Relaxed structures from a DFT study of these cases:
- a Ga vacancy with added H near the interface of amorphous Al2O3 on amorphous InGa3Zn2O8
- a Ga vacancy near the interface of amorphous Al2O3 on amorphous InGa3Zn2O8

They can include metastable forms and reference structures, such as a clean host or a free molecule. Learned potentials proposed many of the starting structures, and made any amorphous part.

A periodic cell (Al52Ga29In10O158Zn20, charge -1), relaxed in r2SCAN:
269
Lattice="11 0 0 0 11 0 0 0 25.3497" pbc="T T T"
Ga 8.359 3.891 0.228
O 7.864 9.357 0.226
O 0.281 9.888 0.275
In 2.498 3.884 0.445
Zn 7.573 0.317 0.708
Zn 3.599 0.658 0.681
O 5.607 7.176 0.739
Ga 9.583 9.064 0.935
Ga 5.53 5.214 0.969
Ga 3.424 7.326 1.006
O 3.675 5.455 1.146
O 5.775 3.166 1.209
O 8.943 5.45 1.152
O 1.502 7.707 1.191
In 10.979 6.165 1.253
O 8.969 2.806 1.608
O 2.991 2.27 1.679
Zn 10.912 2.844 1.701
O 3.297 10.069 1.708
O 0.35 0.964 1.756
Zn 1.442 9.69 1.897
O 8.986 10.53 2.131
O 6.272 0.315 2.162
O 0.793 4.435 2.314
O 9.87 7.768 2.335
Ga 6.031 2.057 2.616
O 6.009 5.481 2.798
Zn 8.301 6.37 2.778
O 3.922 7.796 2.778
O 7.26 7.969 3.103
Ga 10.292 0.341 3.165
Zn 8.685 3.625 3.297
Ga 5.618 7.262 3.32
Ga 3.849 9.813 3.439
Ga 2.836 1.985 3.464
In 7.295 9.989 3.471
O 0.385 9.799 3.596
O 7.291 2.374 3.931
O 4.662 2.488 3.88
Zn 4.816 4.534 3.944
O 0.986 6.691 3.861
Ga 10.734 8.029 3.966
O 2.858 0.303 4.099
Ga 1.294 4.781 4.069
O 10.012 1.834 4.262
O 8.732 5.202 4.305
Zn 2.834 7.095 4.379
O 5.426 9.735 4.377
O 1.751 2.908 4.574
O 3.121 5.159 4.652
O 8.694 10.64 4.921
O 2.971 8.894 5.042
O 5.128 7.183 5.14
Zn 1.616 10.318 5.13
Ga 8.325 1.48 5.223
Ga 5.509 2.394 5.59
O 5.954 4.199 5.613
O 10.056 7.937 5.639
Zn 10.746 2.863 5.834
O 0.547 4.67 5.814
Ga 4.655 8.84 5.981
O 6.695 1.107 6.162
In 7.871 4.989 6.238
Zn 4.883 5.82 6.426
O 8.794 2.835 6.49
In 2.453 3.842 6.55
Zn 10.843 6.301 6.639
O 4.053 2.399 6.739
In 9.148 9.513 6.695
O 0.583 10.237 6.692
O 4.584 10.458 6.977
O 7.119 9.105 7.207
O 0.952 2.386 7.406
O 9.301 5.675 7.535
O 1.458 7.002 7.479
Ga 6.358 10.758 7.478
O 6.444 5.989 7.575
O 3.696 5.043 7.715
Zn 1.544 0.536 7.764
O 4.266 8.061 7.756
Ga 0.953 8.684 7.769
O 8.82 0.187 8.094
In 8.035 2.191 8.443
O 10.197 8.79 8.449
Ga 4.455 1.94 8.47
Ga 3.911 9.79 8.649
O 6.138 1.188 8.719
Zn 3.091 6.659 8.817
In 6.2 7.745 8.827
O 3.175 0.736 8.904
O 2.078 9.55 8.887
Ga 5.498 4.83 8.986
O 7.156 3.971 9.098
Ga 0.352 2.678 9.178
Zn 8.836 5.064 9.273
O 9.632 3.153 9.528
O 5.571 9.742 9.565
O 0.234 0.819 9.694
O 4.511 3.286 9.715
O 1.596 3.896 9.715
O 4.93 6.319 9.849
Ga 9.577 10.903 9.797
Ga 9.612 7.852 9.877
O 7.866 7.309 10.026
Zn 1.92 0.011 10.366
O 10.127 6.191 10.504
O 2.022 7.048 10.547
Zn 6.267 0.276 10.6
O 8.199 0.952 10.586
Ga 3.033 3.293 10.81
O 9.836 9.432 10.985
In 0.978 5.355 11.213
O 3.077 9.828 11.34
O 2.362 1.693 11.482
In 9.1 2.556 11.661
Zn 8.361 6.333 11.725
Ga 2.375 8.259 11.842
O 5.24 1.143 12.017
O 10.996 3.442 11.988
O 2.99 4.625 12.027
O 8.286 4.51 12.123
Zn 3.621 0.254 12.536
O 5.152 7.28 12.569
Ga 1.01 1.617 12.79
Ga 9.868 9.114 12.831
O 10.216 1.069 12.873
Zn 4.538 5.209 12.929
O 8.33 7.898 12.916
O 0.716 8.341 12.982
O 3.837 7.724 13.127
Ga 6.021 2.12 13.324
O 0.457 5.661 13.276
O 1.91 0.114 13.504
O 5.949 3.957 13.481
Ga 6.585 8.34 13.514
O 7.889 2.23 13.552
Al 0.017 4.041 13.691
O 6.469 10.122 13.715
Al 7.82 4.145 13.787
O 1.211 2.837 14.121
Al 0.692 7.065 14.241
O 9.697 9.994 14.432
Ga 9.448 0.947 14.619
O 9.507 4.007 14.598
O 7.516 5.681 14.738
O 5.463 1.5 15.033
O 4.251 5.748 14.966
Al 3.793 7.56 15.013
O 5.812 7.67 15.125
O 3.358 9.374 15.143
Al 1.987 10.523 15.13
O 2.124 6.795 15.162
Al 6.416 10.97 15.231
O 10.339 7.303 15.313
O 3.196 3.444 15.636
Al 5.906 5.798 15.603
Al 8.775 6.526 15.744
Al 2.61 5.12 15.793
O 8.027 0.429 15.853
O 10.511 1.882 15.944
Al 1.528 2.564 15.865
Al 9.986 9.006 15.954
O 2.304 0.966 16.072
Al 4.732 2.779 16.132
O 0.803 4.303 16.147
O 8.313 8.252 16.116
O 0.688 9.693 16.055
Al 9.876 3.586 16.391
O 5.861 4.149 16.431
O 5.765 9.89 16.468
Al 6.64 8.291 16.716
Al 4.1 9.476 16.762
O 9.014 5.2 16.918
O 8.139 2.887 16.965
O 4.06 7.728 16.968
O 6.726 6.412 17.158
Al 7.361 4.421 17.363
Al 8.037 1.226 17.457
O 4.403 1.965 17.644
O 2.68 5.381 17.555
O 2.949 10.244 17.723
O 1.604 2.556 17.83
Al 1.193 9.666 17.788
Al 2.758 1.077 17.934
Al 2.924 7.019 18.137
O 10.254 9.137 18.115
O 10.352 3.488 18.231
Al 1.231 4.393 18.167
O 1.467 7.995 18.226
O 6.618 0.631 18.328
O 6.896 8.582 18.448
O 9.419 0.827 18.489
O 0.941 0.226 18.621
Al 10.987 1.835 18.558
O 0.177 5.776 18.558
Al 7.31 6.867 18.908
Al 10.815 7.468 18.95
Al 9.537 5.081 18.952
O 7.569 4.812 19.077
O 9.053 6.896 19.082
Al 5.226 1.591 19.198
Al 6.459 10.102 19.393
Al 9.534 10.268 19.355
O 3.491 0.988 19.68
O 4.807 9.388 19.665
O 3.539 6.843 19.761
O 1.937 4.29 20.007
O 6.045 2.945 20.122
O 6.034 6.477 20.085
O 8.039 10.073 20.236
O 0.523 1.913 20.284
Al 1.044 0.171 20.5
Al 6.22 4.734 20.518
O 5.81 0.498 20.623
Al 4.979 7.86 20.646
O 2.181 9.769 20.6
O 9.852 4.731 20.676
O 0.26 7.521 20.67
Al 3.852 10.512 20.674
Al 3.003 5.511 20.77
O 10.504 10.336 20.797
Al 1.387 3.084 21.201
O 4.433 4.625 21.368
Al 6.644 1.859 21.477
Al 0.121 5.846 21.527
Al 1.807 8.165 21.532
O 6.318 8.597 21.639
O 1.882 6.264 21.906
O 3.666 8.209 21.894
Al 7.688 9.572 21.903
O 8.325 2.355 21.977
O 7.258 4.895 22.03
Al 8.95 4.234 22.148
O 2.752 2.473 22.235
O 1.086 0.398 22.299
O 0.495 4.005 22.386
O 3.997 10.953 22.482
Al 10.702 10.176 22.611
Al 4.192 3.423 22.658
O 9.173 9.055 22.734
O 5.693 2.492 22.839
O 9.856 6.046 22.767
O 7.185 0.095 22.866
Al 2.56 0.851 23.046
O 0.892 8.821 23.042
O 5.065 6.38 23.441
Al 8.513 1.356 23.46
Al 6.64 5.763 23.456
Al 4.279 7.904 23.49
Al 5.453 10.797 23.528
Al 9.31 7.473 23.563
O 10.013 0.475 23.888
O 9.318 3.779 23.94
Al 0.087 3.969 24.065
O 7.641 7.105 24.055
O 5.442 9.14 24.164
O 4.081 3.489 24.424
O 2.95 8.006 24.642
O 2.155 0.569 24.703
Al 5.744 2.602 24.766
O 6.681 4.569 24.833
Al 1.123 8.377 24.786
O 5.162 0.871 24.891
O 7.576 1.919 24.866
O 0.966 5.166 24.997
O 10.332 7.694 24.999
O 0.546 2.596 25.085
Al 6.641 8.191 25.083
Al 0.442 0.748 25.236

A periodic cell (Al52Ga29In10O158Zn20, net moment 1 μB), relaxed in r2SCAN:
269
Lattice="11 0 0 0 11 0 0 0 25.3497" pbc="T T T"
Ga 8.368 3.883 0.232
O 7.856 9.361 0.244
O 0.289 9.892 0.268
In 2.523 3.892 0.429
Zn 7.547 0.327 0.696
Zn 3.617 0.667 0.677
O 5.628 7.182 0.8
Ga 9.586 9.074 0.922
Ga 5.541 5.222 0.998
Ga 3.412 7.325 1.046
O 5.782 3.189 1.224
O 8.932 5.439 1.189
O 3.68 5.457 1.181
In 10.965 6.164 1.243
O 1.495 7.709 1.215
O 8.992 2.8 1.616
O 0.372 0.976 1.747
O 3.006 2.285 1.683
Zn 10.942 2.864 1.688
O 3.307 10.082 1.724
Zn 1.45 9.705 1.882
O 8.989 10.536 2.126
O 6.282 0.365 2.183
O 9.86 7.774 2.328
O 0.776 4.465 2.356
Ga 6.031 2.101 2.646
Zn 8.301 6.383 2.803
O 3.901 7.801 2.835
O 5.979 5.487 2.857
Ga 10.294 0.365 3.135
O 7.256 7.968 3.17
Zn 8.713 3.643 3.285
Ga 5.605 7.272 3.353
In 7.289 9.998 3.443
Ga 2.828 2.014 3.464
Ga 3.844 9.839 3.456
O 0.387 9.816 3.583
O 4.649 2.537 3.917
O 0.978 6.712 3.928
Ga 10.726 8.057 3.942
O 7.267 2.453 3.978
Zn 4.769 4.568 3.991
O 2.866 0.338 4.116
Ga 1.281 4.807 4.112
O 9.995 1.836 4.253
O 8.731 5.202 4.332
O 5.424 9.787 4.386
Zn 2.799 7.148 4.46
O 1.756 2.945 4.585
O 3.114 5.205 4.794
O 8.639 10.672 4.916
O 2.985 8.943 5.112
Zn 1.6 10.359 5.114
Ga 8.297 1.502 5.224
O 5.152 7.241 5.215
Ga 5.482 2.428 5.627
O 9.998 7.96 5.598
O 5.904 4.252 5.713
Zn 10.781 2.816 5.797
O 0.52 4.662 5.862
Ga 4.707 8.911 5.992
O 6.666 1.15 6.209
In 7.842 4.923 6.239
O 8.804 2.829 6.504
Zn 4.814 5.894 6.481
In 2.426 3.874 6.629
Zn 10.711 6.301 6.553
In 9.088 9.524 6.644
O 0.481 10.308 6.62
O 4.039 2.461 6.806
O 7.037 9.105 7.108
O 4.585 10.425 7.07
O 1.357 7.071 7.298
O 0.961 2.353 7.38
O 9.172 5.751 7.527
Ga 6.37 10.79 7.545
Ga 0.846 8.748 7.645
Zn 1.557 0.504 7.761
O 6.293 6.014 7.756
O 3.675 5.129 7.865
O 4.254 8.011 7.984
O 8.67 0.131 8.091
In 8.018 2.18 8.447
O 10.133 8.815 8.413
Ga 4.435 1.905 8.515
Zn 2.775 6.768 8.652
O 6.121 1.215 8.776
In 6.321 7.873 8.772
O 2.01 9.582 8.754
Ga 3.89 9.771 8.765
Ga 5.45 4.738 8.934
O 3.171 0.708 8.963
Ga 0.313 2.644 9.138
O 7.138 3.964 9.062
Zn 8.856 5.04 9.284
O 9.608 3.143 9.513
O 0.183 0.79 9.618
O 5.629 9.775 9.584
O 4.475 3.292 9.738
O 1.546 3.874 9.651
Ga 9.542 10.864 9.764
Ga 9.677 7.864 9.897
O 7.893 7.475 10.054
O 5.336 6.259 10.245
O 10.116 6.168 10.43
O 1.967 7.015 10.438
Zn 1.801 10.923 10.357
O 8.214 0.936 10.584
Zn 6.303 0.28 10.678
Ga 2.939 3.239 10.772
O 9.975 9.452 10.964
In 0.926 5.335 11.214
O 3.043 9.737 11.226
O 2.284 1.635 11.426
O 5.755 6.09 11.499
In 9.071 2.55 11.682
Zn 8.179 6.411 11.717
Ga 2.423 8.128 11.843
O 5.195 1.133 12.035
O 10.97 3.426 11.99
O 2.863 4.556 11.983
O 8.283 4.569 12.084
Zn 3.577 0.195 12.428
Ga 0.993 1.609 12.79
Ga 10.052 9.146 12.82
O 10.2 1.058 12.918
Zn 4.335 5.272 12.93
O 3.639 7.33 12.94
O 8.575 7.914 12.941
O 0.751 8.306 13.011
Ga 5.942 2.201 13.308
O 0.434 5.66 13.307
O 1.892 0.072 13.443
O 7.803 2.296 13.442
O 5.877 4.038 13.531
Al 0.013 4.028 13.7
Al 7.809 4.157 13.741
O 6.72 10.223 13.764
O 1.218 2.823 14.115
Ga 7.276 8.558 14.077
Al 0.678 7.048 14.308
O 9.745 9.97 14.463
O 9.501 3.921 14.593
Ga 9.553 0.896 14.691
O 7.575 5.689 14.696
Al 3.772 7.534 14.692
O 5.818 7.643 14.942
O 5.482 1.545 15.032
O 4.238 5.757 14.986
O 3.37 9.316 15.04
Al 2.017 10.512 15.077
O 2.122 6.818 15.232
Al 6.477 0.07 15.257
O 10.324 7.304 15.429
Al 5.93 5.757 15.485
O 3.212 3.466 15.635
Al 2.631 5.15 15.822
Al 8.733 6.52 15.808
O 8.1 0.47 15.882
Al 1.572 2.566 15.858
O 8.153 8.307 15.896
O 2.361 0.959 16.017
O 10.584 1.861 15.998
Al 10.029 9.017 16.009
O 0.744 9.692 16.029
Al 4.75 2.809 16.127
O 0.833 4.302 16.153
Al 9.908 3.571 16.397
O 5.894 4.162 16.41
O 5.77 9.909 16.387
Al 4.113 9.47 16.642
Al 6.417 8.217 16.731
O 9.047 5.172 16.918
O 8.168 2.884 16.999
O 6.816 6.409 17.07
O 4.313 7.78 17.067
Al 7.38 4.415 17.354
Al 8.079 1.234 17.495
O 4.445 1.984 17.636
O 2.741 5.403 17.578
Al 1.275 9.668 17.746
O 3.012 10.242 17.659
O 1.658 2.541 17.814
Al 2.819 1.074 17.905
O 10.246 9.122 18.018
Al 3.046 7.054 18.125
O 10.396 3.474 18.233
Al 1.287 4.387 18.17
O 1.539 8 18.189
O 6.64 0.618 18.307
O 6.925 8.576 18.395
O 9.457 0.809 18.507
Al 0.034 1.816 18.531
O 0.222 5.762 18.544
O 0.984 0.199 18.597
Al 9.577 5.074 18.925
Al 7.354 6.872 18.886
Al 10.881 7.452 18.902
O 9.102 6.907 19.009
O 7.587 4.844 19.06
Al 5.262 1.595 19.191
Al 9.557 10.234 19.336
Al 6.49 10.095 19.362
O 3.539 0.971 19.654
O 4.864 9.384 19.707
O 3.569 6.858 19.781
O 1.967 4.279 20.003
O 6.074 2.965 20.108
O 6.07 6.498 20.064
O 8.059 10.023 20.221
O 0.567 1.891 20.261
Al 1.075 0.152 20.481
Al 6.245 4.755 20.511
O 5.864 0.516 20.617
O 0.295 7.531 20.63
O 2.227 9.764 20.592
O 9.861 4.753 20.658
Al 5.012 7.858 20.678
Al 3.893 10.517 20.675
Al 3.021 5.512 20.763
O 10.538 10.303 20.77
Al 1.4 3.076 21.193
O 4.458 4.644 21.373
Al 6.667 1.888 21.47
Al 0.131 5.863 21.499
Al 1.839 8.161 21.522
O 6.344 8.56 21.703
O 1.887 6.257 21.895
O 3.685 8.197 21.92
Al 7.702 9.563 21.906
O 8.347 2.365 21.984
O 7.277 4.909 22.031
Al 8.978 4.252 22.147
O 2.769 2.475 22.23
O 1.107 0.384 22.284
O 0.485 3.987 22.372
O 4.027 10.96 22.481
Al 10.726 10.165 22.594
Al 4.209 3.429 22.651
O 9.876 6.061 22.749
O 9.195 9.056 22.733
O 5.713 2.504 22.838
O 7.208 0.082 22.882
Al 2.578 0.848 23.035
O 0.912 8.809 23.037
Al 8.525 1.347 23.456
Al 6.656 5.763 23.467
O 5.081 6.384 23.501
Al 4.286 7.904 23.519
Al 5.475 10.794 23.538
Al 9.32 7.474 23.559
O 10.036 0.478 23.878
O 9.332 3.815 23.951
Al 0.102 3.974 24.057
O 7.661 7.1 24.079
O 5.438 9.144 24.2
O 4.097 3.494 24.42
O 2.174 0.574 24.697
O 2.955 8 24.673
Al 5.764 2.622 24.765
O 6.69 4.566 24.845
Al 1.132 8.373 24.785
O 5.193 0.88 24.902
O 7.598 1.934 24.865
O 0.978 5.167 25.003
O 10.34 7.693 25
O 0.565 2.603 25.082
Al 6.642 8.181 25.097
Al 0.456 0.753 25.218

A periodic cell (Al52Ga29In10O158Zn20, net moment 1 μB), relaxed in r2SCAN:
269
Lattice="11 0 0 0 11 0 0 0 25.3497" pbc="T T T"
Ga 8.367 3.904 0.23
O 7.878 9.376 0.214
O 0.289 9.905 0.28
In 2.506 3.894 0.451
Zn 7.586 0.333 0.711
Zn 3.608 0.66 0.68
O 5.608 7.186 0.706
Ga 9.593 9.078 0.929
Ga 5.536 5.221 0.964
Ga 3.445 7.34 0.993
O 3.683 5.467 1.139
O 8.962 5.462 1.137
O 5.791 3.173 1.209
In 10.996 6.184 1.242
O 1.521 7.723 1.178
O 8.967 2.815 1.614
O 3.002 2.272 1.672
Zn 10.908 2.859 1.7
O 3.303 10.07 1.703
O 0.359 0.982 1.765
Zn 1.449 9.69 1.904
O 8.993 10.542 2.132
O 6.275 0.32 2.155
O 0.809 4.444 2.292
O 9.877 7.779 2.321
Ga 6.024 2.058 2.616
O 6.016 5.486 2.788
Zn 8.311 6.368 2.765
O 3.941 7.798 2.768
O 7.271 7.971 3.082
Ga 10.298 0.354 3.165
Zn 8.667 3.616 3.308
Ga 5.632 7.265 3.322
Ga 3.858 9.819 3.432
Ga 2.828 1.984 3.455
In 7.301 9.99 3.457
O 0.383 9.806 3.599
O 0.979 6.701 3.837
O 7.273 2.368 3.947
O 4.651 2.497 3.872
Zn 4.814 4.544 3.934
Ga 1.286 4.793 4.049
Ga 10.726 8.037 3.959
O 2.859 0.303 4.098
O 9.989 1.833 4.27
O 8.717 5.202 4.304
Zn 2.83 7.098 4.344
O 5.437 9.73 4.367
O 1.738 2.917 4.555
O 3.114 5.168 4.643
O 8.674 10.633 4.936
O 2.984 8.884 5.023
O 5.157 7.171 5.139
Zn 1.627 10.295 5.125
Ga 8.307 1.47 5.239
Ga 5.497 2.395 5.581
O 5.931 4.203 5.614
O 10.048 7.939 5.634
Zn 10.709 2.895 5.813
O 0.527 4.685 5.79
Ga 4.673 8.827 5.962
O 6.676 1.114 6.184
In 7.839 4.993 6.228
Zn 4.861 5.826 6.436
O 8.769 2.838 6.504
In 2.441 3.852 6.51
Zn 10.812 6.297 6.634
O 4.024 2.392 6.715
In 9.092 9.479 6.693
O 0.607 10.225 6.705
O 4.563 10.445 6.957
O 7.067 9.081 7.196
O 0.921 2.416 7.378
O 9.262 5.684 7.535
O 1.422 6.991 7.486
Ga 6.332 10.748 7.486
O 6.413 5.968 7.606
Zn 1.526 0.583 7.682
O 3.67 5.028 7.715
O 4.241 8.035 7.724
Ga 0.921 8.677 7.783
O 8.745 0.167 8.094
Ga 4.405 1.923 8.444
In 7.983 2.193 8.448
O 10.152 8.769 8.444
Ga 3.873 9.754 8.605
O 6.086 1.185 8.725
O 3.115 0.703 8.839
Zn 3.034 6.638 8.796
In 6.153 7.734 8.833
Ga 5.446 4.824 9.011
O 2.069 9.437 8.961
Ga 0.3 2.665 9.139
O 7.104 3.96 9.142
Zn 8.778 5.05 9.259
O 9.596 3.152 9.538
O 5.524 9.739 9.538
O 0.191 0.811 9.649
O 4.446 3.259 9.705
O 1.526 3.877 9.735
Ga 9.532 10.909 9.786
O 4.861 6.326 9.856
Ga 9.54 7.848 9.879
O 7.79 7.352 10.088
Zn 1.884 10.989 10.299
O 10.032 6.175 10.513
Zn 6.232 0.264 10.573
O 8.162 0.96 10.592
O 1.933 6.942 10.554
Ga 2.966 3.255 10.787
O 9.82 9.44 10.969
In 0.847 5.278 11.241
O 2.327 1.63 11.438
O 3.01 9.797 11.351
In 9.094 2.555 11.672
Zn 8.302 6.302 11.742
Ga 2.14 8.295 11.693
O 5.239 1.054 12.062
O 10.949 3.433 12.089
O 2.901 4.501 12.094
O 8.182 4.469 12.152
O 5.128 8.031 12.434
Zn 3.573 0.238 12.517
Ga 0.97 1.552 12.746
O 10.201 0.971 12.828
Ga 9.867 9.195 12.82
O 8.378 7.911 12.942
O 0.655 8.349 12.945
O 3.979 7.748 13.035
O 0.418 5.661 13.287
Ga 6.106 1.905 13.4
Zn 4.205 4.498 13.381
O 1.895 0.064 13.5
O 7.954 2.145 13.618
O 5.936 3.745 13.632
Ga 6.77 8.478 13.662
Al 7.803 4.086 13.829
O 6.632 10.247 13.838
Al 0.1 4.038 13.859
O 1.276 2.732 14.065
Al 0.681 7.079 14.214
O 9.697 9.998 14.461
Ga 9.441 0.946 14.614
O 9.484 3.989 14.617
O 7.514 5.659 14.742
O 4.28 5.748 14.965
Al 3.847 7.562 15.011
O 5.503 1.452 15.145
O 2.173 6.818 15.053
O 5.835 7.67 15.095
O 3.426 9.368 15.124
Al 2.033 10.516 15.131
O 10.377 7.308 15.345
Al 6.484 10.981 15.402
O 3.256 3.479 15.528
Al 5.931 5.801 15.622
Al 8.811 6.508 15.714
Al 1.547 2.55 15.81
O 0.81 4.335 15.835
Al 2.547 5.134 15.767
O 10.539 1.902 15.935
O 8.102 0.417 15.963
Al 10.007 9.014 15.976
O 0.728 9.687 16.042
O 2.35 0.977 16.058
Al 4.764 2.79 16.146
O 8.316 8.234 16.084
Al 9.845 3.576 16.389
O 5.87 4.168 16.472
O 5.793 9.834 16.532
Al 6.679 8.261 16.768
Al 4.122 9.445 16.782
O 9.024 5.212 16.925
O 4.056 7.692 16.949
O 8.149 2.903 17.005
O 6.723 6.422 17.18
Al 7.37 4.443 17.391
Al 8.058 1.252 17.529
O 2.624 5.369 17.521
O 4.398 2.012 17.662
O 2.964 10.247 17.695
O 1.633 2.619 17.762
Al 1.215 9.68 17.775
Al 2.774 1.088 17.919
Al 2.917 7.003 18.13
O 10.267 9.165 18.093
O 10.414 3.523 18.194
O 1.479 8.005 18.216
O 6.615 0.637 18.337
Al 1.28 4.386 18.312
O 9.457 0.871 18.524
Al 0.019 1.853 18.525
O 6.947 8.572 18.491
O 0.982 0.263 18.58
O 0.214 5.783 18.569
Al 9.565 5.101 18.952
Al 7.34 6.86 18.954
Al 10.839 7.482 18.954
O 7.599 4.834 19.098
O 9.088 6.908 19.081
Al 5.228 1.601 19.208
Al 6.468 10.091 19.431
Al 9.559 10.294 19.354
O 4.795 9.387 19.615
O 3.486 0.994 19.671
O 3.554 6.819 19.739
O 1.981 4.289 20.041
O 6.072 2.939 20.129
O 6.045 6.473 20.104
O 0.571 1.943 20.243
O 8.069 10.141 20.235
Al 1.084 0.196 20.479
Al 6.229 4.728 20.544
O 5.791 0.491 20.624
Al 4.992 7.871 20.62
O 2.199 9.781 20.583
O 9.884 4.735 20.67
O 0.282 7.533 20.671
Al 3.875 10.519 20.666
Al 3.037 5.528 20.809
O 10.549 10.348 20.775
Al 1.409 3.075 21.235
O 4.456 4.621 21.378
Al 6.665 1.837 21.491
Al 0.138 5.859 21.54
Al 1.82 8.19 21.532
O 6.343 8.665 21.546
O 1.897 6.282 21.915
O 3.687 8.216 21.87
Al 7.716 9.611 21.895
O 8.348 2.369 21.965
O 7.281 4.901 22.035
Al 8.969 4.237 22.143
O 2.778 2.48 22.249
O 1.105 0.44 22.273
O 0.508 4.013 22.392
O 4.004 10.952 22.478
Al 10.726 10.207 22.598
Al 4.217 3.425 22.674
O 9.195 9.077 22.717
O 7.196 0.135 22.842
O 5.711 2.491 22.843
O 9.863 6.056 22.763
Al 2.577 0.854 23.049
O 0.916 8.857 23.035
O 5.087 6.397 23.394
Al 8.545 1.397 23.465
Al 6.659 5.774 23.456
Al 4.293 7.915 23.476
Al 5.465 10.815 23.52
Al 9.325 7.493 23.553
O 10.036 0.494 23.876
O 9.33 3.769 23.936
O 7.654 7.129 24.035
Al 0.098 3.974 24.073
O 5.473 9.147 24.122
O 4.102 3.5 24.433
O 2.966 8.023 24.625
O 2.162 0.566 24.7
Al 5.758 2.605 24.774
O 6.695 4.585 24.833
Al 1.14 8.401 24.781
O 5.17 0.875 24.89
O 7.588 1.93 24.867
O 0.98 5.178 24.987
O 10.35 7.713 24.983
O 0.56 2.603 25.09
Al 6.656 8.208 25.072
Al 0.456 0.759 25.245
